Relaxed structures from a DFT study of P on Al's site in YAl3N4 (Cm)

They can include metastable forms and reference structures, such as a clean host or a free molecule. Learned potentials proposed many of the starting structures, and made any amorphous part.

A periodic cell (Al26N36PY9, charge +2), relaxed in r2SCAN:
72
Lattice="0 -9.8123 0 9.1326 0 5.0285 -8.6343 -4.9061 5.0669" pbc="T T T"
N 0.145 -4.907 1.348
N 0.162 -8.191 1.355
N 0.163 -1.625 1.354
Al 1.869 -8.223 2.036
Al 1.87 -1.592 2.035
Al 1.844 -4.907 2.101
Al -1.301 -8.132 2.457
Al -1.334 -4.905 2.453
Al -1.298 -1.679 2.458
N 4.71 -8.172 3.444
N 4.725 -4.907 3.418
N 4.711 -1.642 3.445
N -1.041 -9.811 3.536
N -1.193 -6.538 3.466
N -1.194 -3.274 3.467
N 1.185 -11.242 4.022
N -4.627 -9.812 3.971
N 1.178 -8.389 4.022
N -4.659 -6.542 3.955
N 1.298 -4.906 3.984
N -4.66 -3.269 3.956
P 0.374 -9.817 4.446
Al 6.335 -8.174 4.448
Al 6.341 -4.907 4.432
Al -5.52 -11.447 4.477
Al -5.517 -8.178 4.476
Al 0.361 -6.518 4.529
Al -5.531 -4.906 4.458
Al 0.361 -3.294 4.529
Al 6.336 -1.637 4.451
Y 3.197 -11.44 5.027
Y 3.196 -8.185 5.027
Y -2.745 -6.534 5.041
Y 3.257 -4.906 5.049
Y -2.745 -3.284 5.043
Y -8.617 -11.448 5.066
Y -2.696 -9.811 5.058
Y -8.617 -8.18 5.065
N 0.109 -9.811 6.209
N -2.579 -11.453 6.383
N 3.422 -9.812 6.355
N -2.58 -8.175 6.384
N 3.369 -6.565 6.37
N -2.56 -4.909 6.396
N 3.369 -3.247 6.373
N 6.082 -8.186 6.538
N 0.113 -6.538 6.504
N -5.796 -4.907 6.521
N 6.033 -4.905 6.497
N 0.113 -3.275 6.506
N 6.084 -1.624 6.542
N -5.836 -11.467 6.556
N -5.835 -8.159 6.555
Al -0.88 -11.507 7.101
Al 5.096 -9.811 7.124
Al -0.881 -8.117 7.104
Al 5.071 -6.547 7.125
Al -0.863 -4.907 7.138
Al 5.072 -3.263 7.127
Al -4.048 -11.446 7.514
Al 1.992 -9.812 7.5
Al -4.049 -8.179 7.515
Al 1.893 -6.541 7.488
Al -4.021 -4.907 7.527
Al 1.893 -3.271 7.49
N 1.994 -11.431 8.455
N 1.995 -8.193 8.455
N 1.988 -4.907 8.47
N -1.396 -11.442 8.972
N -1.398 -8.18 8.974
N -1.433 -4.905 8.998
Y 0.484 -4.908 10.078

A periodic cell (Al26N36PY9), relaxed in r2SCAN:
72
Lattice="0 -9.8123 0 9.1326 0 5.0285 -8.6343 -4.9061 5.0669" pbc="T T T"
N 0.17 -8.092 1.217
N 0.171 -1.721 1.221
N 0.147 -4.906 1.306
Al 1.866 -8.168 1.956
Al 1.866 -1.645 1.957
Al 1.848 -4.906 2.063
Al -1.334 -8.097 2.293
Al -1.334 -1.712 2.294
Al -1.325 -4.906 2.429
N -1.091 -9.809 3.1
N -1.207 -6.559 3.424
N -1.209 -3.251 3.423
N 4.637 -8.196 3.455
N 4.691 -4.906 3.465
N 4.639 -1.618 3.452
N 1.197 -11.287 3.83
N 1.193 -8.339 3.828
N -4.498 -9.812 4.029
N 7.185 -9.813 3.972
N 7.067 -6.601 4.048
N -4.568 -6.521 3.981
N 1.26 -4.905 3.957
N -4.57 -3.289 3.982
N 7.07 -3.211 4.05
P 0.272 -9.813 4.145
Al -5.417 -11.454 4.545
Al -5.414 -8.17 4.545
Al 6.252 -8.21 4.505
Al 0.357 -6.56 4.479
Al -5.482 -4.907 4.463
Al 6.273 -4.907 4.519
Al 0.356 -3.251 4.477
Al 6.253 -1.604 4.504
Y 3.113 -11.414 5.045
Y -2.46 -9.81 4.99
Y 3.109 -8.212 5.046
Y -2.673 -13.074 5.087
Y -2.671 -6.556 5.086
Y 3.197 -4.909 5.053
N -2.547 -11.4 6.409
N 3.349 -9.813 6.419
N -2.546 -8.227 6.411
N 3.37 -6.569 6.358
N -2.562 -4.908 6.429
N 3.369 -3.246 6.359
N 0.112 -13.043 6.535
N 6.006 -8.188 6.52
N 0.112 -6.583 6.535
N -5.82 -4.906 6.463
N 6.015 -4.905 6.538
N 6.005 -1.623 6.521
N -5.776 -11.443 6.562
N -5.776 -8.182 6.56
Al 5.065 -6.549 7.136
Al 5.064 -3.261 7.137
Al 5.058 -9.811 7.16
Al -0.858 -4.906 7.175
Al -0.904 -11.403 7.296
Al -0.901 -8.225 7.297
Al -4.026 -11.433 7.542
N 0.101 -9.815 7.452
Al -4.026 -8.193 7.541
Al 1.934 -6.559 7.524
Al -4.074 -4.906 7.514
Al 1.932 -3.255 7.524
Al 1.946 -9.814 7.669
N 2.033 -4.907 8.461
N 2.168 -11.497 8.551
N 2.171 -8.131 8.55
Y 0.483 -11.376 9.936
Y 0.487 -8.246 9.937
Y 0.515 -4.908 10.063

A periodic cell (Al26N36PY9, charge -2), relaxed in r2SCAN:
72
Lattice="0 -9.8123 0 9.1326 0 5.0285 -8.6343 -4.9061 5.0669" pbc="T T T"
Y -0.044 -9.814 0.044
N 0.156 -8.093 1.273
N 0.135 -4.907 1.297
N 0.155 -1.722 1.272
Al 1.87 -8.148 2
Al 1.845 -4.905 2.042
Al 1.867 -1.663 2.002
Al -3.756 -9.812 2.238
Al -1.425 -8.106 2.266
Al -1.425 -1.705 2.265
Al -1.34 -4.906 2.429
N -1.817 -9.811 2.809
N 4.636 -8.185 3.42
N -1.218 -6.562 3.415
N 4.715 -4.906 3.435
N -1.22 -3.25 3.415
N 4.636 -1.624 3.422
N 1.33 -8.168 3.834
N 1.319 -1.634 3.835
N 1.238 -4.902 3.921
N 7.164 -9.812 3.963
N 7.106 -6.591 4.021
N -4.587 -6.513 3.967
N -4.589 -3.298 3.966
N 7.104 -3.22 4.021
N -4.424 -9.811 4.16
Al 0.385 -6.571 4.434
Al 0.382 -3.238 4.435
Al -5.389 -11.418 4.533
Al -5.389 -8.206 4.536
Al 6.239 -8.175 4.477
Al -5.509 -4.906 4.479
Al 6.29 -4.905 4.498
Al 6.239 -1.637 4.477
P 0.889 -9.805 4.605
Y -2.244 -9.812 4.968
Y 3.174 -4.909 4.986
Y -2.686 -13.068 5.064
Y -2.683 -6.558 5.065
Y 3.206 -11.344 5.158
Y 3.211 -8.283 5.162
N -2.519 -11.416 6.397
N -2.52 -8.21 6.399
N 5.948 -8.025 6.386
N 3.313 -6.512 6.36
N -2.572 -4.907 6.404
N 3.311 -3.303 6.358
N 5.949 -1.787 6.386
N -5.783 -11.436 6.542
N -5.783 -8.187 6.544
N 0.106 -6.571 6.549
N -5.829 -4.906 6.476
N 6.009 -4.905 6.515
N 0.105 -3.243 6.549
N 3.609 -9.816 6.615
Al 5.027 -6.511 7.099
Al 5.025 -3.298 7.098
Al -0.875 -4.907 7.171
Al -0.885 -11.418 7.294
Al -0.885 -8.207 7.294
N 0.114 -9.813 7.413
Al -4.024 -11.429 7.502
Al -4.024 -8.193 7.503
Al 1.906 -6.539 7.534
Al -4.081 -4.905 7.503
Al 1.905 -3.274 7.534
Al 2.009 -9.813 7.629
N 2.169 -11.498 8.545
N 2.171 -8.128 8.545
N 1.98 -4.906 8.52
Y 0.505 -11.397 9.951
Y 0.505 -8.229 9.95

A periodic cell (Al26N36PY9, charge -4), relaxed in r2SCAN:
72
Lattice="0 -9.8123 0 9.1326 0 5.0285 -8.6343 -4.9061 5.0669" pbc="T T T"
Y -0.04 -9.842 0.066
N 0.134 -8.085 1.241
N 0.108 -4.922 1.242
N 0.16 -1.765 1.285
Al 1.859 -8.155 1.984
Al 1.811 -4.938 2.012
Al 1.887 -1.823 2.015
Al -1.453 -8.11 2.237
Al -1.432 -1.731 2.251
Al -1.347 -4.937 2.404
N -1.809 -9.824 2.762
N 4.627 -8.186 3.389
N -1.288 -6.595 3.395
N 4.668 -4.908 3.433
N -1.256 -3.283 3.397
N 4.641 -1.627 3.395
N 1.676 -2.351 3.731
N 1.428 -8.005 3.775
N -4.589 -6.503 3.943
N 1.125 -5.071 3.879
N 7.138 -9.802 4.003
N 7.045 -6.599 4.031
N -4.592 -3.301 3.961
N 7.092 -3.226 3.992
N -4.4 -9.82 4.098
Al 0.384 -3.391 4.349
Al 0.336 -6.656 4.436
Al -5.389 -11.4 4.499
Al -5.388 -8.225 4.466
Al 6.203 -8.183 4.48
Al -5.517 -4.909 4.485
Al 6.258 -4.897 4.484
Al 6.219 -1.649 4.46
Y -2.19 -9.792 4.937
Y 3.039 -4.78 4.905
Y -2.695 -13.053 5.058
Y 3.1 -11.318 5.067
P 0.691 -9.166 5.05
Y -2.703 -6.562 5.076
Y 3.22 -8.191 5.173
N 3.292 -6.383 6.335
N -2.542 -11.391 6.379
N -5.752 -8.266 6.397
N -2.548 -8.223 6.392
N 5.904 -8.017 6.381
N -2.594 -4.886 6.407
N 3.312 -3.245 6.356
N 5.953 -1.796 6.374
N -5.783 -11.451 6.486
N -5.848 -4.947 6.472
N 6.009 -4.893 6.506
N 0.07 -13.065 6.608
N 3.592 -9.793 6.563
N 0.056 -6.464 6.662
Al 5.001 -6.466 7.078
Al 5.008 -3.291 7.078
Al 5.353 -9.825 7.235
Al -0.852 -8.201 7.209
Al -0.907 -4.877 7.214
Al -0.929 -11.449 7.305
Al -4.05 -11.426 7.486
N 0.056 -9.874 7.517
Al 1.965 -9.758 7.519
Al -4.063 -8.206 7.47
Al 1.873 -6.483 7.509
Al -4.114 -4.908 7.495
Al 1.905 -3.244 7.53
N 2.177 -11.451 8.514
N 2.16 -8.096 8.487
N 1.983 -4.866 8.542
Y 0.482 -11.401 9.883
Y 0.494 -8.231 9.9

A periodic cell (Al26N36PY9, charge -3, atomic moments summing to 0.6 μB), relaxed in r2SCAN:
72
Lattice="0 -9.8123 0 9.1326 0 5.0285 -8.6343 -4.9061 5.0669" pbc="T T T"
Y -0.046 -9.828 0.075
N 0.141 -8.088 1.289
N 0.106 -4.914 1.262
N 0.148 -1.743 1.288
Al 1.871 -8.123 1.999
Al 1.813 -4.917 2.021
Al 1.863 -1.765 2.046
Al -1.462 -8.103 2.255
Al -1.442 -1.724 2.26
Al -1.362 -4.915 2.409
N -1.834 -9.818 2.771
N 4.648 -8.196 3.383
N -1.284 -6.567 3.401
N 4.681 -4.919 3.428
N -1.267 -3.272 3.405
N 4.648 -1.643 3.392
N 1.433 -7.911 3.814
N 1.541 -2.114 3.799
N -4.609 -6.511 3.947
N 1.163 -4.977 3.883
N 7.158 -9.825 3.976
N 7.088 -6.596 4.006
N -4.609 -3.303 3.958
N 7.11 -3.244 3.992
N -4.422 -9.818 4.115
Al 0.334 -6.54 4.427
Al 0.378 -3.328 4.385
Al -5.401 -11.411 4.509
Al -5.406 -8.221 4.492
Al 6.235 -8.187 4.457
Al -5.529 -4.91 4.485
Al 6.266 -4.912 4.483
Al 6.23 -1.66 4.458
P 0.769 -9.218 4.83
Y -2.226 -9.812 4.939
Y 3.078 -4.834 4.935
Y 3.149 -11.341 5.089
Y -2.718 -6.579 5.065
Y -2.71 -3.275 5.057
Y 3.268 -8.211 5.17
N 3.299 -6.429 6.346
N -2.538 -11.417 6.372
N -5.777 -8.237 6.447
N -2.547 -8.238 6.386
N 5.907 -8.021 6.362
N -2.585 -4.922 6.399
N 3.302 -3.276 6.36
N 5.944 -1.801 6.367
N -5.788 -11.435 6.496
N -5.857 -4.922 6.486
N 6.003 -4.899 6.495
N 3.573 -9.806 6.585
N 0.074 -6.536 6.569
N 0.074 -3.278 6.576
Al 5.008 -6.477 7.083
Al 5.004 -3.299 7.08
Al 5.346 -9.828 7.239
Al -0.884 -8.221 7.236
Al -0.892 -4.912 7.184
Al -0.91 -11.463 7.273
N 0.081 -9.865 7.349
Al -4.042 -11.432 7.477
Al -4.057 -8.214 7.472
Al 1.882 -6.512 7.512
Al -4.104 -4.922 7.486
Al 1.891 -3.267 7.526
Al 1.978 -9.801 7.576
N 2.151 -11.48 8.533
N 2.142 -8.119 8.5
N 1.963 -4.895 8.534
Y 0.488 -11.413 9.935
Y 0.501 -8.218 9.937

A periodic cell (Al26N36PY9, charge -1, atomic moments summing to 0.6 μB), relaxed in r2SCAN:
72
Lattice="0 -9.8123 0 9.1326 0 5.0285 -8.6343 -4.9061 5.0669" pbc="T T T"
N 0.153 -8.079 1.208
N 0.178 -1.71 1.195
N 0.147 -4.917 1.268
Al 1.858 -8.149 1.944
Al 1.839 -4.948 2.04
Al 1.864 -1.617 1.95
Al -1.377 -8.091 2.262
Al -1.304 -1.702 2.297
Al -1.288 -4.915 2.439
N -1.123 -9.782 3.068
N 4.622 -8.198 3.448
N -1.259 -6.584 3.417
N -1.112 -3.248 3.415
N 4.662 -4.911 3.482
N 4.623 -1.62 3.453
N 1.175 -11.134 3.776
N 1.17 -8.298 3.8
N 1.212 -5.073 3.877
N -4.486 -9.805 4.02
N 7.161 -9.822 3.981
N -4.577 -6.523 3.975
N -4.501 -3.289 4.021
N 7.054 -3.221 4.049
P 0.249 -9.751 4.113
N 7.039 -6.6 4.051
Al 0.33 -6.618 4.442
Al 0.517 -3.265 4.441
Al -5.384 -11.46 4.547
Al -5.42 -8.173 4.539
Al 6.228 -8.211 4.501
Al -5.461 -4.892 4.467
Al 6.246 -4.908 4.542
Al 6.233 -1.615 4.516
Y 3.056 -11.461 5.029
Y -2.444 -9.812 4.985
Y 3.087 -8.204 5.039
Y 3.099 -4.842 5.024
Y -2.689 -6.559 5.094
Y -2.572 -3.264 5.086
N 3.356 -6.534 6.337
N -2.554 -11.398 6.411
N 3.331 -9.818 6.407
N -2.566 -8.238 6.419
N -5.819 -4.889 6.446
N -2.57 -4.911 6.435
N 3.433 -3.248 6.429
N -5.763 -11.449 6.532
N -5.791 -8.183 6.549
N 5.969 -8.182 6.494
N 6.03 -1.627 6.531
N 0.101 -13.059 6.613
N 0.098 -6.601 6.55
N 6.048 -4.905 6.557
Al 5.044 -9.821 7.145
Al 5.048 -6.527 7.122
Al -0.867 -4.92 7.187
Al 5.101 -3.267 7.158
Al -0.915 -11.412 7.305
Al -0.916 -8.241 7.297
Al -4.036 -11.434 7.544
N 0.1 -9.829 7.467
Al -4.054 -8.2 7.548
Al 1.942 -6.551 7.523
Al -4.089 -4.905 7.514
Al 1.955 -3.256 7.532
Al 1.954 -9.821 7.664
N 2.17 -8.131 8.54
N 2.046 -4.907 8.48
N 2.193 -11.496 8.563
Y 0.474 -11.378 9.907
Y 0.48 -8.242 9.928
Y 0.501 -4.894 10.055

A periodic cell (Al26N36PY9, charge +1, atomic moments summing to 0.7 μB), relaxed in r2SCAN:
72
Lattice="0 -9.8123 0 9.1326 0 5.0285 -8.6343 -4.9061 5.0669" pbc="T T T"
N 0.166 -8.139 1.269
N 0.145 -4.908 1.342
N 0.166 -1.682 1.273
Al 1.884 -8.185 1.96
Al 1.885 -1.629 1.96
Al 1.848 -4.906 2.086
Al -1.334 -8.1 2.343
Al -1.334 -1.716 2.345
Al -1.336 -4.906 2.447
N -1.057 -9.813 3.238
N -1.206 -6.558 3.443
N -1.207 -3.257 3.446
N 4.663 -8.186 3.457
N 4.704 -4.906 3.458
N 4.663 -1.626 3.458
N 1.206 -11.269 3.862
N 1.205 -8.354 3.86
N -4.521 -9.811 4.026
N 7.135 -6.578 4.016
N -4.605 -6.534 3.972
N 1.272 -4.905 3.976
N -4.608 -3.278 3.973
N 7.136 -3.232 4.016
P 0.367 -9.813 4.119
Al -5.455 -11.444 4.522
Al -5.453 -8.179 4.523
Al 6.283 -8.195 4.491
Al 0.348 -6.534 4.508
Al -5.498 -4.907 4.455
Al 6.296 -4.906 4.503
Al 0.349 -3.279 4.508
Al 6.282 -1.618 4.492
Y -2.522 -9.812 5.03
Y -2.707 -13.077 5.079
Y 3.143 -11.415 5.053
Y 3.143 -8.21 5.052
Y -2.704 -6.548 5.078
Y 3.22 -4.908 5.063
N -2.564 -11.418 6.409
N 3.364 -9.813 6.419
N -2.565 -8.205 6.41
N 3.365 -6.572 6.369
N -2.562 -4.906 6.419
N 3.364 -3.242 6.37
N 6.03 -8.188 6.53
N 0.11 -6.569 6.522
N -5.803 -4.907 6.474
N 6.019 -4.904 6.533
N 0.11 -3.243 6.523
N 6.03 -1.624 6.531
N -5.798 -11.448 6.56
N -5.798 -8.177 6.56
N 0.084 -9.811 7.066
Al 5.062 -6.548 7.136
Al 5.061 -3.262 7.138
Al -0.895 -11.434 7.243
Al 5.065 -9.811 7.159
Al -0.895 -8.19 7.243
Al -0.861 -4.906 7.158
Al -4.038 -11.435 7.538
Al -4.038 -8.19 7.539
Al 1.916 -6.559 7.518
Al -4.049 -4.906 7.525
Al 1.914 -3.255 7.519
Al 1.913 -9.813 7.604
N 2.1 -11.469 8.533
N 2.103 -8.156 8.532
N 2.017 -4.908 8.462
N -1.448 -4.906 9.023
Y 0.501 -11.408 10.022
Y 0.503 -8.221 10.019
Y 0.499 -4.91 10.059

A periodic cell (Al26N36PY9, charge +2), relaxed in r2SCAN:
72
Lattice="0 -9.8123 0 9.1326 0 5.0285 -8.6343 -4.9061 5.0669" pbc="T T T"
N 0.154 -4.908 1.32
N 0.214 -8.199 1.354
N 0.214 -1.616 1.356
Al 1.879 -8.132 2.143
Al 1.845 -4.908 2.088
Al 1.881 -1.683 2.143
Al -1.3 -8.189 2.449
Al -1.327 -4.908 2.434
Al -1.301 -1.627 2.449
N 4.71 -8.378 3.34
N 4.711 -1.434 3.336
N -1.194 -9.814 3.435
N -1.209 -6.548 3.426
N 4.695 -4.909 3.421
N -1.209 -3.268 3.425
N -4.631 -9.813 3.967
N 1.308 -8.171 3.993
N -4.605 -6.556 3.954
N 1.274 -4.908 3.95
N -4.605 -3.26 3.953
N 1.309 -1.645 3.993
Al -5.456 -4.909 4.372
Al -5.523 -11.447 4.47
Al 0.411 -9.815 4.487
Al -5.524 -8.182 4.471
Al 6.356 -8.214 4.471
Al 0.4 -6.538 4.469
Al 6.304 -4.908 4.462
Al 0.401 -3.278 4.469
Al 6.355 -1.601 4.469
Y -2.694 -9.815 5.038
Y 9.116 -6.555 5.026
Y -2.692 -6.537 5.039
Y 3.188 -4.912 5.046
Y -2.692 -3.281 5.036
Y 9.117 -3.258 5.026
Y 3.244 -11.438 5.051
Y 3.241 -8.194 5.055
Y -8.606 -4.91 5.057
N -2.584 -11.475 6.38
N 3.338 -9.817 6.397
N -2.585 -8.157 6.381
N 3.359 -6.556 6.382
N 3.357 -3.264 6.38
N -5.805 -11.452 6.541
N 0.076 -9.813 6.523
N -5.804 -8.177 6.542
N 6.028 -8.191 6.464
N 0.055 -6.52 6.511
N -2.734 -4.908 6.511
N 6.029 -4.908 6.487
N 0.054 -3.296 6.511
N 6.029 -1.626 6.462
N -5.581 -4.908 6.696
Al -0.88 -11.453 7.138
Al 5.06 -9.815 7.129
Al -0.881 -8.175 7.139
Al 5.079 -6.547 7.103
Al 5.078 -3.269 7.103
Al -0.87 -4.908 7.172
Al -4.063 -11.442 7.458
Al 1.852 -9.816 7.504
Al -4.064 -8.187 7.461
Al 1.873 -6.551 7.493
P -4.033 -4.905 7.507
Al 1.872 -3.267 7.492
N 1.984 -11.456 8.487
N 1.985 -8.176 8.487
N 2.027 -4.908 8.484
N -1.477 -11.472 9.002
N -1.476 -8.154 9.003
N -1.396 -4.907 9.011

A periodic cell (Al26N36PY9), relaxed in r2SCAN:
72
Lattice="0 -9.8123 0 9.1326 0 5.0285 -8.6343 -4.9061 5.0669" pbc="T T T"
Y 0.149 -9.814 0.138
N 0.003 -8.051 1.354
N 0.112 -4.909 1.366
N 0.004 -1.767 1.355
Al 1.734 -8.184 2.034
Al 1.736 -1.631 2.035
Al 1.819 -4.908 2.104
Al -1.417 -8.15 2.479
Al -1.359 -4.909 2.493
Al -1.417 -1.666 2.478
N 4.872 -1.45 3.349
N -1.218 -9.815 3.423
N 4.871 -8.37 3.351
N 4.678 -4.908 3.423
N -1.294 -6.537 3.526
N -1.295 -3.279 3.524
N 1.285 -8.181 3.936
N 1.288 -1.634 3.937
N -4.645 -9.812 3.958
N -4.679 -6.52 3.957
N 1.24 -4.907 3.965
N -4.676 -3.292 3.959
N 7.365 -0.002 4.059
Al -5.529 -11.455 4.479
Al 0.397 -9.814 4.451
Al -5.528 -8.172 4.477
Al 6.441 -8.229 4.516
Al 0.372 -6.562 4.49
Al -5.64 -4.907 4.461
Al 6.292 -4.908 4.466
Al 0.371 -3.253 4.488
Al 6.443 -1.589 4.515
Y 3.269 -8.199 4.933
Y 3.274 -1.617 4.933
Y -2.704 -9.816 5.02
Y -2.78 -6.443 5.145
Y 3.159 -4.911 5.054
Y -2.779 -3.376 5.145
N -6.388 -4.907 6.245
N 3.323 -9.815 6.312
N 3.376 -6.596 6.32
N 3.374 -3.221 6.323
N -2.578 -11.472 6.362
N -2.577 -8.159 6.361
N -5.827 -11.467 6.546
N 0.077 -9.815 6.505
N -5.826 -8.162 6.546
N 5.984 -8.183 6.51
N 0.179 -6.604 6.505
N 6.011 -4.907 6.504
N 0.176 -3.213 6.504
N 5.981 -1.632 6.508
N -2.194 -4.909 6.633
Al -0.865 -11.458 7.116
Al 5.018 -9.813 7.116
Al -0.864 -8.172 7.116
Al 5.046 -6.544 7.128
Al 5.045 -3.27 7.128
Al -0.5 -4.908 7.294
P -3.646 -4.908 7.414
Al -4.048 -11.466 7.471
Al 1.869 -9.815 7.459
Al -4.046 -8.162 7.471
Al 1.907 -6.6 7.451
Al 1.904 -3.216 7.452
N 1.89 -4.908 8.33
N 2.014 -11.431 8.474
N 2.015 -8.198 8.473
N -1.469 -11.446 8.991
N -1.467 -8.184 8.991
Y 0.469 -11.416 10.055
Y 0.473 -8.214 10.055

A periodic cell (Al26N36PY9, charge -2), relaxed in r2SCAN:
72
Lattice="0 -9.8123 0 9.1326 0 5.0285 -8.6343 -4.9061 5.0669" pbc="T T T"
Y 0.126 -9.766 0.077
N 0.007 -8.042 1.341
N 0.117 -4.901 1.419
N 0.055 -1.672 1.357
Al 1.759 -8.142 2.001
Al 1.843 -1.552 1.986
Al 1.842 -4.898 2.103
Al -1.387 -8.133 2.496
Al -1.389 -4.916 2.481
Al -1.356 -1.669 2.507
N 4.76 -4.787 3.329
N -1.192 -9.812 3.432
N -1.278 -6.505 3.525
N -1.261 -3.296 3.526
N 5.039 -1.923 3.62
N 4.812 -7.629 3.74
N 1.244 -8.153 3.893
N -4.675 -6.531 3.934
N -4.617 -3.301 3.949
N 1.307 -1.636 3.908
N -4.636 -9.826 3.953
N 1.33 -4.908 3.985
N 7.26 -9.775 4.071
Al -5.506 -11.475 4.447
Al 0.417 -9.811 4.432
Al -5.521 -8.181 4.43
Al -5.636 -4.904 4.382
Al 6.372 -4.887 4.387
Al 6.376 -8.082 4.526
Al 0.377 -6.532 4.479
Al 0.406 -3.281 4.466
Al 6.539 -1.67 4.629
Y 3.238 -8.296 4.89
Y 3.301 -1.673 4.93
Y -8.566 -11.376 5.038
Y -2.695 -9.817 5.006
Y 3.33 -5.032 4.987
Y -8.51 -8.198 5.097
Y -2.804 -6.482 5.154
Y -2.751 -3.362 5.189
N -6.341 -14.614 6.131
N 3.406 -9.905 6.339
N -2.5 -8.191 6.342
N 3.311 -6.669 6.345
N 3.358 -3.324 6.306
N -2.555 -11.444 6.355
N -5.835 -11.425 6.486
N 0.14 -9.824 6.461
N -5.88 -8.186 6.46
N 0.064 -6.542 6.51
N 5.991 -4.932 6.467
N 0.056 -3.282 6.482
N 6.03 -8.19 6.578
N 6.055 -1.672 6.575
N -2.668 -4.916 6.724
Al -0.842 -11.435 7.112
Al 5.073 -9.832 7.116
Al -0.82 -8.192 7.135
Al 5.009 -6.601 7.102
Al 5.046 -3.296 7.115
Al -0.846 -4.911 7.284
Al 1.922 -9.855 7.43
Al -4.017 -8.129 7.412
Al 1.844 -6.589 7.422
Al 1.859 -3.299 7.399
Al -4.024 -11.338 7.503
P -4.039 -5.599 7.542
N 1.913 -4.934 8.323
N 2.036 -11.497 8.419
N 2.015 -8.23 8.424
N -1.297 -11.376 8.972
N -1.256 -8.216 9.027

A periodic cell (Al26N36PY9, charge -4), relaxed in r2SCAN:
72
Lattice="0 -9.8123 0 9.1326 0 5.0285 -8.6343 -4.9061 5.0669" pbc="T T T"
N 0.015 -8.075 1.282
N 0.148 -1.604 1.313
N 0.114 -4.952 1.406
Al 1.746 -8.127 1.979
Al 1.802 -4.915 2.146
Al 1.877 -1.561 2.109
Al -1.398 -8.164 2.433
Al -1.408 -4.917 2.487
Al -1.287 -1.645 2.483
P 4.091 -0.783 2.579
N -1.406 -3.266 3.307
N -1.203 -9.774 3.403
N 4.883 -7.787 3.48
N -1.284 -6.595 3.458
N 4.718 -4.738 3.495
N 4.907 -1.918 3.696
N -4.578 -9.806 3.915
N 1.267 -8.173 3.868
N -4.631 -6.537 3.91
N 1.101 -1.675 3.948
N 1.216 -4.928 4.028
N -4.578 -3.281 4.034
Al -5.586 -4.894 4.3
Al 0.396 -9.826 4.42
Al 6.414 -8.102 4.426
Al -5.437 -11.444 4.471
Al -5.476 -8.197 4.458
Al 0.355 -6.574 4.477
Al 6.364 -4.835 4.492
Al 6.481 -1.622 4.558
Al -0.109 -3.477 4.663
Y 3.3 -8.304 4.778
Y -2.658 -9.863 5.011
Y 3.093 -1.721 4.951
Y -8.487 -8.195 5.138
Y -2.708 -6.402 5.134
Y -8.462 -4.865 5.056
Y 3.201 -4.916 5.103
N -1.699 -4.584 5.715
N -6.247 -14.521 6.063
Y -3.551 -13.414 6.186
N 3.382 -9.873 6.291
N 3.377 -6.691 6.271
N -2.556 -11.441 6.4
N -5.886 -8.29 6.443
N -2.525 -8.17 6.378
N 3.514 -3.264 6.426
N 0.132 -9.797 6.499
N 6.032 -8.198 6.459
N 0.188 -6.639 6.517
N 6.021 -4.955 6.465
N 6.121 -1.588 6.517
N 0.3 -12.944 6.642
N -5.78 -11.419 6.552
Al -0.828 -11.429 7.11
Al 5.082 -9.841 7.055
Al 5.058 -6.595 7.065
Al -0.59 -4.856 7.115
Al -0.821 -8.187 7.157
Al 5.24 -3.243 7.239
Al 1.938 -9.818 7.439
Al 1.92 -6.652 7.4
Al -4.045 -8.127 7.46
Al 2.002 -3.213 7.479
Al -3.97 -11.173 7.606
N 1.981 -4.956 8.255
N 2.113 -11.416 8.491
N 2.059 -8.22 8.459
N -1.342 -4.87 8.942
N -1.344 -11.334 8.989
N -1.266 -8.18 9.054
Y 0.55 -11.375 10.032

A periodic cell (Al26N36PY9, charge -3, atomic moments summing to 0.6 μB), relaxed in r2SCAN:
72
Lattice="0 -9.8123 0 9.1326 0 5.0285 -8.6343 -4.9061 5.0669" pbc="T T T"
N 0.03 -8.06 1.278
N 0.125 -1.597 1.306
N 0.13 -4.903 1.409
Al 1.754 -8.112 1.984
Al 1.827 -1.516 2.11
Al 1.809 -4.877 2.164
Al -1.394 -8.16 2.419
Al -1.399 -4.89 2.498
Al -1.315 -1.634 2.465
P 4.148 -0.721 2.618
N -1.428 -3.237 3.331
N -1.2 -9.769 3.392
N 4.855 -7.938 3.408
N -1.278 -6.59 3.44
N 4.709 -4.819 3.519
N 4.881 -1.922 3.625
N -4.582 -9.793 3.926
N 1.275 -8.168 3.873
N -4.615 -6.516 3.925
N 1.12 -1.664 3.947
N -4.602 -13.078 4.022
N 1.211 -4.913 4.027
Al -5.594 -4.889 4.313
Al 0.396 -9.815 4.42
Al 6.4 -8.157 4.404
Al -5.455 -11.427 4.478
Al -5.458 -8.17 4.468
Al 0.353 -6.564 4.475
Al 6.353 -4.876 4.507
Al 6.472 -1.649 4.534
Al -0.086 -3.463 4.656
Y 3.28 -8.27 4.831
Y -2.652 -9.885 4.998
Y 3.09 -1.697 4.966
Y -8.481 -14.662 5.051
Y -8.522 -8.174 5.114
Y -2.681 -6.435 5.124
Y 3.175 -4.898 5.124
N -1.635 -4.63 5.677
Y -3.442 -13.394 6.042
N -6.249 -14.544 6.093
N 3.368 -9.855 6.303
N 3.393 -6.663 6.291
N -2.553 -11.448 6.413
N -2.526 -8.202 6.376
N 6.026 -8.199 6.445
N 3.503 -3.243 6.426
N 0.132 -9.807 6.506
N -5.82 -8.202 6.514
N 0.205 -6.659 6.52
N 6.03 -4.945 6.474
N 6.093 -1.586 6.488
N 0.306 -12.945 6.644
N -5.785 -11.392 6.555
Al -0.822 -11.442 7.121
Al 5.075 -9.829 7.058
Al -0.817 -8.207 7.15
Al 5.077 -6.579 7.075
Al -0.56 -4.876 7.106
Al 5.225 -3.238 7.231
Al 1.928 -6.647 7.417
Al 1.93 -9.811 7.459
Al -4.013 -8.236 7.474
Al 1.998 -3.2 7.495
Al -4 -11.249 7.599
N 1.977 -4.948 8.265
N 2.092 -11.405 8.51
N 2.071 -8.21 8.483
N -1.346 -4.913 8.925
N -1.38 -11.384 8.995
N -1.301 -8.212 9.043
Y 0.524 -11.349 10.047
